Relaxed structures: amorphous Ta54Si25Zr21 oxide

A learned potential made each cell by melting and quenching, and DFT then relaxed it at 0 K.

A cell of the glass, with its volume free (O68Si8Ta16Zr6), relaxed in r2SCAN+rVV10:
98
Lattice="11.0415 0 0 0 11.0415 0 0 0 11.0415" pbc="T T T"
O 2.521 3.869 0.154
Ta 7.534 6.956 0.151
O 5.952 7.915 0.228
O 2.001 7.188 0.273
O 10.783 9.001 0.586
Ta 9.192 10.01 0.623
Ta 1.444 5.452 0.762
O 7.012 1.598 1.069
O 7.37 5.394 1.223
O 8.263 8.444 1.163
O 3.694 1.802 1.752
O 2.074 9.943 1.76
O 3.871 7.959 1.862
O 5.347 3.675 1.999
Zr 0.857 8.382 2.038
O 2.96 5.595 2.141
O 0.272 6.288 2.134
Ta 5.491 1.558 2.189
O 0.997 3.958 2.168
O 9.209 10.931 2.202
O 5.158 10.735 2.307
Si 6.436 4.804 2.453
Zr 3.049 3.468 2.6
Ta 3.625 9.737 2.78
O 5.597 6.13 2.91
Ta 3.893 6.718 3.459
Ta 0.015 4.837 3.648
O 7.368 4.238 3.665
O 2.304 8.125 3.748
O 10.994 9.181 3.706
O 4.909 8.547 3.932
O 5.734 1.87 3.98
O 2.209 2.346 3.989
O 9.46 5.699 4.098
O 3.868 4.634 4.202
Zr 9.034 10.707 4.223
O 7.131 9.981 4.27
O 2.755 10.594 4.262
O 10.827 3.112 4.429
O 0.267 0.442 4.636
O 7.157 7.343 4.675
O 8.436 1.41 4.839
Si 0.896 1.941 4.821
O 1.201 5.531 4.841
Si 6.292 8.726 4.821
Ta 1.29 9.625 5.078
Zr 7.026 2.708 5.279
Ta 7.975 5.756 5.325
O 3.9 6.712 5.451
O 6.237 4.982 5.709
O 9.1 9.306 5.724
O 0.466 7.684 5.953
Ta 4.326 4.762 6.056
O 8.437 4.004 6.254
O 2.804 9.111 6.289
O 1.306 2.08 6.41
O 4.828 2.917 6.355
O 5.681 8.726 6.358
O 8.77 6.799 6.707
O 2.604 4.628 6.814
Ta 1.172 5.957 6.837
O 0.33 10.053 6.781
Ta 9.966 8.311 6.965
Ta 4.024 8.001 7.077
O 6.976 1.914 7.266
O 0.098 4.337 7.261
Si 0.542 2.826 7.614
O 4.922 6.055 7.612
O 2.419 6.956 7.749
O 10.287 1.793 7.931
O 4.174 0.547 7.962
Ta 5.218 2.135 8.141
Zr 8.373 3.243 8.245
O 10.878 6.753 8.232
O 9.659 9.443 8.513
Ta 10.819 10.951 8.612
O 6.282 4 8.669
O 4.04 8.772 8.845
O 1.31 2.809 9.029
O 3.884 3.265 8.959
O 9.166 4.788 9.043
Si 5.638 5.513 9.016
O 1.542 10.409 9.078
O 6.952 6.372 9.427
Si 10.124 5.985 9.476
Ta 3.35 10.725 9.505
O 5.804 1.289 9.799
O 8.276 2.118 9.855
Si 2.655 2.86 9.927
O 4.505 5.889 10.127
O 10.272 0.158 10.333
O 2.919 1.319 10.348
O 9.296 7.044 10.34
O 0.233 5.275 10.387
Si 7.233 1.137 10.562
O 7.708 10.636 10.577
Zr 4.044 7.774 10.82
O 3.939 9.887 11.027

A cell of the glass, with its volume free (O68Si7Ta16Zr7), relaxed in r2SCAN+rVV10:
98
Lattice="10.9931 0 0 0 10.9931 0 0 0 10.9931" pbc="T T T"
O 7.705 1.946 0.091
Zr 0.85 8.178 0.059
O 4.278 7.047 0.182
O 1.644 6.191 0.265
O 10.093 6.995 0.321
O 10.722 1.81 0.372
O 2.085 0.429 0.533
Si 1.34 1.887 0.525
O 7.334 6.716 0.616
Ta 10.857 5.418 0.744
O 10.841 9.574 1.028
O 9.461 4.196 1.233
O 7.177 10.405 1.27
O 6.174 4.607 1.432
O 5.332 2.332 1.498
Zr 3.251 6.459 1.75
O 2.191 8.16 1.891
O 1.576 2.516 2.019
O 4.862 9.542 2.278
Ta 6.914 6.431 2.437
O 0.611 5.715 2.531
Si 6.424 9.754 2.54
O 5.142 6.857 2.601
Si 10.667 10.002 2.565
O 9.543 0.205 2.724
O 7.667 2.316 2.922
Zr 3.015 9.756 2.898
Ta 6.107 3.289 3.041
O 7.279 8.425 3.034
O 1.066 10.762 3.011
O 3.418 4.914 3.124
O 8.979 6.409 3.362
O 10.32 8.797 3.56
O 3.304 0.661 3.716
Ta 1.737 1.623 3.689
O 6.8 4.895 3.709
O 6.517 10.913 3.744
Ta 8.248 0.738 3.93
O 10.123 3.765 4.043
Ta 10.574 5.571 4.106
O 2.943 8.782 4.537
O 5.377 2.42 4.589
Si 2.798 4.639 4.588
O 2.462 3.049 4.657
Zr 8.829 8.138 4.779
O 0.232 1.552 4.891
O 1.404 5.419 4.947
O 8.574 10.225 5.131
O 8.727 1.95 5.315
Si 10.155 2.71 5.309
O 7.149 7.042 5.293
O 10.213 6.717 5.624
O 3.72 5.025 5.868
Ta 5.247 1.156 6.016
O 4.281 10.593 6.005
O 4.324 7.436 6.409
Ta 2.976 9.116 6.439
O 10.462 3.641 6.551
O 6.907 0.671 6.692
O 1.517 10.319 6.707
Ta 6.16 7.244 6.849
O 1.715 7.601 6.809
O 9.512 8.69 6.886
O 6.98 8.966 7.029
Ta 8.335 10.341 7.232
O 4.473 2.209 7.314
Ta 2.708 5.905 7.284
O 10.058 0.207 7.364
Ta 10.673 7.28 7.621
Si 0.647 0.288 7.714
O 1.245 1.786 7.668
O 0.776 5.602 7.797
O 6.68 5.694 7.762
O 2.632 4.004 8.108
O 3.718 9.165 8.17
Zr 0.448 3.546 8.284
O 9.248 6.507 8.581
O 3.522 6.588 8.747
O 9.706 2.543 8.925
Ta 3.644 2.582 9.043
O 6.125 7.67 9.052
O 0.355 8.159 9.094
O 7.96 10.508 9.074
O 3.326 0.679 9.236
O 0.882 10.766 9.259
Zr 7.553 6.224 9.587
Ta 4.425 8.237 9.733
O 5.505 1.756 9.791
O 4.554 3.982 10.049
Si 2.307 10.741 10.037
O 7.612 4.25 10.126
O 10.807 4.378 10.12
O 2.023 2.729 10.305
O 2.623 9.192 10.435
O 5.21 9.821 10.399
Zr 6.685 0.114 10.472
Ta 9.317 2.931 10.686
Ta 6.076 3.277 10.964

A cell of the glass, with its volume free (O68Si8Ta16Zr6), relaxed in r2SCAN+rVV10:
98
Lattice="11.2707 0 0 0 11.2707 0 0 0 11.2707" pbc="T T T"
O 8.882 3.052 0.337
O 11.251 4.221 0.414
O 1.225 11.075 0.473
O 5.942 3.032 0.691
O 7.642 0.711 0.879
Ta 9.33 4.821 0.891
O 5.025 0.483 1.048
Zr 5.542 5.331 1.024
O 2.208 3.659 1.075
Zr 4.022 2.425 1.159
O 7.537 5.228 1.153
Ta 0.71 9.338 1.198
Zr 4.823 8.365 1.321
O 2.692 8.851 1.345
O 3.742 6.525 1.567
O 0.714 7.49 1.934
O 10.206 9.501 1.973
Ta 6.704 -0.001 2.344
O 0.127 1.93 2.442
Zr 0.634 3.941 2.393
O 4.302 4.085 2.439
O 6.053 9.572 2.37
O 3.136 1.186 2.53
O 6.048 6.854 2.488
O 10.044 4.75 2.61
Ta 2.375 7.21 2.747
O 1.163 10.39 3.029
Ta 1.49 1.083 3.343
O 1.91 5.386 3.266
O 8.329 8.059 3.295
Si 9.225 9.399 3.251
O 8.279 10.717 3.271
O 3.95 8.308 3.53
Si 7.105 7.081 3.691
O 5.979 0.988 3.796
O 1.93 2.995 3.881
O 7.846 2.986 4.164
Ta 3.462 4.264 4.205
O 7.753 5.694 4.212
O 1.571 7.965 4.436
O 10.169 9.402 4.597
O 5.093 3.442 4.689
O 4.004 6.027 4.678
Ta 0.75 9.571 4.825
Si 8.229 4.357 4.948
Si 4.549 7.575 4.869
O 6.171 7.664 4.915
O 1.163 0.423 5.142
Ta 6.4 2.166 5.207
O 9.742 4.394 5.492
O 2.946 3.61 6.064
O 7.168 4.062 6.245
O 3.923 8.107 6.247
O 7.495 1.162 6.46
O 4.982 1.68 6.549
O 0.947 9.729 6.627
O 0.68 5.609 6.859
O 11.213 2.397 6.976
Ta 10.719 4.153 7.175
Zr 0.534 0.387 7.25
Ta 3.636 2.606 7.421
O 9.853 11.096 7.354
Si 3.721 7.743 7.82
Ta 8.159 0.204 7.947
O 2.422 1.28 7.959
O 9.044 4.577 8.018
O 5.149 3.912 8.11
O 3.98 6.145 8.091
Ta 7.171 4.681 8.153
O 2.139 7.816 8.211
O 7.22 9.956 8.371
O 6.854 6.437 8.541
Ta 0.963 6.372 8.632
O 4.767 8.553 8.682
O 2.819 3.899 8.824
O 10.613 7.234 8.924
O 0.185 4.448 8.985
Si 4.139 4.873 9.043
O 0.821 10.815 9.029
O 8.436 1.371 9.371
Zr 6.564 8.321 9.586
O 7.139 3.768 9.742
O 5.931 1.003 9.944
O 0.675 2.114 10.031
Ta 1.873 0.564 10.145
O 1.814 5.776 10.215
O 8.52 8.412 10.168
O 3.584 10.955 10.163
Si 9.948 7.749 10.345
Ta 1.499 3.757 10.508
O 4.525 4.891 10.574
O 3.07 2.197 10.66
Si 5.072 11.175 10.754
Ta 7.378 2.155 10.86
O 11.154 8.715 10.899
O 5.699 9.69 10.984
O 5.768 7.189 11.216
O 9.799 6.426 11.264

A cell of the glass, with its volume free (O68Si7Ta16Zr7), relaxed in r2SCAN+rVV10:
98
Lattice="10.8974 0 0 0 10.8974 0 0 0 10.8974" pbc="T T T"
O 7.899 10.264 0.034
O 1.914 1.446 0.276
O 4.81 10.869 0.307
Si 2.437 7.679 0.393
O 5.95 8.455 0.467
Ta 8.397 1.074 0.622
O 0.94 8.24 0.587
O 8.035 7.231 0.832
Si 5.106 1.461 0.879
O 6.693 1.714 1.023
O 2.68 6.187 1.046
Zr 6.323 6 1.144
O 3.417 8.746 1.066
Si 4.866 9.451 1.098
O 10.513 10.84 1.171
O 9.753 2.45 1.251
O 7.803 4.708 1.319
Zr 9.688 4.489 1.698
Zr 0.769 1.644 1.855
O 1.035 3.684 1.904
O 5.263 4.417 1.948
O 4.477 1.694 2.439
Ta 1.989 5.256 2.529
O 8.338 0.659 2.608
O 5.021 9.998 2.632
O 5.457 7.006 2.783
O 0.004 5.659 3.076
O 2.101 0.87 3.433
Ta 5.114 3.385 3.473
O 1.983 6.926 3.456
O 3.237 4.381 3.593
O 6.804 2.641 3.692
O 10.575 1.664 3.812
O 9.064 3.809 3.77
Ta 3.947 0.038 3.901
O 7.724 6.156 3.918
Ta 8.568 1.833 3.977
O 3.467 9.179 4.426
Ta 6.01 6.808 4.5
O 5.535 4.861 4.823
Ta 0.603 6.622 4.784
O 5.405 0.33 5.045
O 6.429 8.571 5.121
Ta 1.031 1.111 5.211
O 4.233 2.689 5.173
Ta 8.477 4.948 5.235
O 10.17 7.956 5.212
O 10.752 10.485 5.285
O 8.023 0.722 5.358
O 1.681 5.164 5.509
O 4.206 6.851 5.476
O 2.853 0.396 5.746
Si 3.269 8.165 5.665
O 1.734 7.756 5.79
O 0.892 2.803 5.916
O 10.166 5.412 5.868
Zr 3.702 4.601 6.066
Ta 7.028 10.119 6.056
O 8.018 3.44 6.162
Si 10.236 9.247 6.218
O 7.294 6.148 6.469
O 8.697 9.456 6.754
Zr 4.632 1.384 6.878
O 3.488 8.918 7.107
O 0.978 0.69 7.282
Zr 0.64 4.488 7.336
O 0.442 9.159 7.424
O 5.925 10.462 7.416
O 9.53 1.786 7.501
O 6.383 2.04 7.615
O 3.75 3.096 7.615
O 2.52 5.309 7.701
O 4.902 5.652 7.667
Ta 2.144 10.061 7.834
Ta 7.978 2.829 8.158
Si 10.87 1.492 8.314
Ta 6.696 6.153 8.287
O 3.369 0.632 8.392
O 9.566 4.244 8.38
O 0.215 6.118 8.498
O 0.901 2.796 8.697
O 7.076 4.382 8.792
O 6.624 8.011 8.823
Ta 3.643 5.69 9.249
O 8.484 6.531 9.233
Si 9.832 5.59 9.327
O 10.615 0.489 9.54
Zr 2.881 2.325 9.628
O 1.848 9.784 9.63
O 2.884 7.34 9.744
O 8.279 2.006 9.854
O 9.647 8.78 9.899
O 2.838 4.311 10.112
O 5.426 5.905 10.148
Ta 7.769 8.394 10.349
Ta 0.129 9.775 10.59
O 4.55 2.456 10.671
O 10.225 5.253 10.852

A cell of the glass, with its volume free (O68Si8Ta16Zr6), relaxed in r2SCAN+rVV10:
98
Lattice="11.1035 0 0 0 11.1035 0 0 0 11.1035" pbc="T T T"
O 3.931 1.523 0.035
Ta 10.574 0.943 0.078
O 7.508 3.643 0.222
Zr 2.474 10.93 0.215
O 5.47 9.707 0.339
O 1.368 1.694 0.575
O 2.708 8.994 0.601
Ta 4.409 8.148 0.719
O 3.653 6.272 0.791
O 0.017 8.017 0.771
Si 1.985 3.165 1.028
O 9.986 2.417 1.087
Zr 7.741 5.593 1.06
O 7.54 0.047 1.223
O 6.155 7.014 1.24
Si 4.098 1.575 1.677
O 10.676 10.904 1.66
O 9.007 6.895 1.772
O 0.9 3.948 1.939
O 3.291 0.231 2.045
O 3.272 2.936 2.015
O 5.64 1.666 2.071
Si 10.434 7.536 2.142
Si 6.931 0.791 2.532
O 8.792 4.275 2.572
O 4.384 8.19 2.606
Ta 10.458 3.277 2.758
O 6.571 5.274 2.997
O 0.214 6.46 3.003
O 7.844 1.905 3.304
Ta 5.822 7.066 3.268
O 10.335 8.733 3.278
O 6.55 10.629 3.436
O 10.77 1.616 3.554
Ta 10.695 10.78 3.584
Ta 7.37 3.713 3.929
O 7.177 8.016 4.019
O 5.637 3.21 4.46
O 10.69 4.091 4.492
O 9.197 10.575 4.632
O 4.643 6.523 4.671
O 1.01 10.536 4.744
O 1.911 7.818 4.821
O 4.908 0.728 4.944
Ta 0.093 6.987 4.869
O 4.862 9.226 4.891
Si 5.826 10.515 4.873
O 9.31 6.795 5.001
Zr 8.648 8.702 5.311
O 8.248 4.134 5.449
Ta 3.624 7.955 5.48
Ta 4.595 2.394 5.865
O 2.704 2.464 5.897
O 10.71 8.581 6.001
O 7 10.181 5.956
O 0.52 5.723 6.116
Ta 10.266 4.21 6.317
O 9.801 2.322 6.408
O 2.949 9.665 6.623
Zr 0.844 10.03 6.734
O 5.013 4.022 6.838
O 0.887 0.936 7.157
O 3.846 7.388 7.24
O 5.195 1.376 7.319
Si 1.757 2.328 7.252
O 0.692 3.538 7.332
O 8.054 8.22 7.341
O 9.475 5.466 7.623
O 9.89 10.558 7.656
O 7.892 1.032 8.036
Ta 9.86 1.349 8.007
Zr 7.433 10.188 8.02
O 6.742 5.689 8.098
Si 5.565 4.583 8.234
O 5.424 9.679 8.185
Ta 3.684 9.03 8.362
O 2.805 2.308 8.487
Ta 8.404 6.655 8.5
O 1.553 8.948 8.525
O 8.981 3.124 8.885
Zr 4.444 1.415 9.149
O 5.964 3.205 9.097
O 4.306 5.16 9.082
O 9.976 7.853 9.189
O 0.004 1.636 9.439
O 3.381 10.726 9.447
O 3.969 7.735 9.833
Ta 7.639 2.449 9.909
O 1.401 6.714 9.907
Ta 0.394 8.377 10.042
O 7.642 9.631 9.973
O 6.293 0.781 10.137
Ta 2.986 5.783 10.26
O 8.156 6.202 10.292
O 8.872 0.924 10.359
O 0.57 10.341 10.521
O 2.324 4.103 10.856
Si 6.804 10.551 10.995

A cell of the glass, with its volume free (O71Si7Ta18Zr6), relaxed in r2SCAN+rVV10:
102
Lattice="11.1991 0 0 0 11.1991 0 0 0 11.1991" pbc="T T T"
O 3.846 8.194 0.013
O 1.45 0.656 0.26
O 9.096 10.775 0.586
Ta 3.304 4.294 0.701
Zr 11.069 10.448 0.7
O 4.509 10.602 0.689
Ta 2.232 7.527 0.819
Ta 5.027 1.21 0.971
O 4.726 3.186 1.091
O 9.402 5.866 1.116
O 1.841 2.933 1.179
Si 10.759 4.967 1.27
O 8.606 2.264 1.374
O 3.339 5.99 1.561
O 10.524 8.771 1.663
O 0.545 6.186 1.784
O 10.923 1.232 1.942
O 3.595 1.107 2.31
O 10.543 3.764 2.337
Ta 1.765 1.268 2.362
O 1.318 10.548 2.366
Si 9.825 2.321 2.475
Ta 9.707 7.238 2.45
O 6.22 0.924 2.564
O 7.917 7.73 2.613
O 2.409 7.984 2.682
O 5.422 6.771 3.053
O 3.232 4.278 3.243
O 6.024 9.357 3.383
Si 6.563 7.804 3.533
Zr 3.593 6.356 3.739
O 9.742 5.799 3.861
Zr 1.147 9.249 3.902
O 9.444 1.888 3.958
O 10.848 7.873 3.974
Ta 6.613 11.027 4.007
O 1.749 2.044 4.054
O 8.433 10.522 4.181
O 11.097 10.763 4.708
Ta 2.925 3.453 4.948
O 2.722 9.833 4.854
O 0.883 4.413 5.112
Ta 11.073 6.184 5.127
O 7.046 7.63 5.061
O 1.701 7.067 5.155
Ta 9.619 0.441 5.297
O 4.594 2.609 5.325
O 4.441 7.269 5.406
O 5.242 11.163 5.404
O 7.368 1.144 5.453
O 3.39 5.147 5.614
O 10.426 2.006 6.358
O 10.356 7.441 6.409
Ta 5.877 1.696 6.484
Zr 3.555 10.412 6.481
O 10.292 5.066 6.662
O 2.116 2.834 6.76
Ta 0.288 3.439 6.78
Zr 6.04 7.618 6.754
Zr 2.964 6.902 6.872
O 6.915 3.25 6.974
O 9.526 10.706 7.033
O 4.133 8.73 7.275
O 4.007 1.093 7.381
O 7.563 6.345 7.446
O 6.789 9.358 7.433
O 1.706 10.529 7.375
O 1.761 5.404 7.775
Ta 9.401 6.671 7.861
O 4.703 6.287 8.023
O 6.292 0.649 8.062
O 4.417 3.679 8.315
O 1.763 7.983 8.279
O 9.099 8.443 8.503
Si 9.461 10.016 8.491
Ta 7.701 3.93 8.568
O 0.184 3.496 8.705
Si 6.685 10.395 8.659
Ta 3.31 2.166 8.78
O 9.186 4.942 8.88
Ta 1.514 9.633 8.979
O 1.592 1.395 9.08
Si 4.881 5.054 9.059
O 10.843 6.657 9.236
O 8.199 10.726 9.307
Ta 0.839 5.275 9.408
O 10.825 10.176 9.423
O 8.067 2.434 9.53
O 6.427 4.863 9.52
O 3.226 10.172 9.597
O 5.766 9.683 9.796
O 2.338 3.625 10.085
O 4.146 1.585 10.314
O 10.321 1.528 10.443
O 4.213 5.203 10.5
Ta 0.821 2.277 10.602
Si 4.368 9.627 10.62
O 1.878 6.137 10.722
Ta 8.459 1.166 11.04
O 6.596 0.945 11.136
O 11.185 4.236 11.062
O 1.275 8.946 11.072
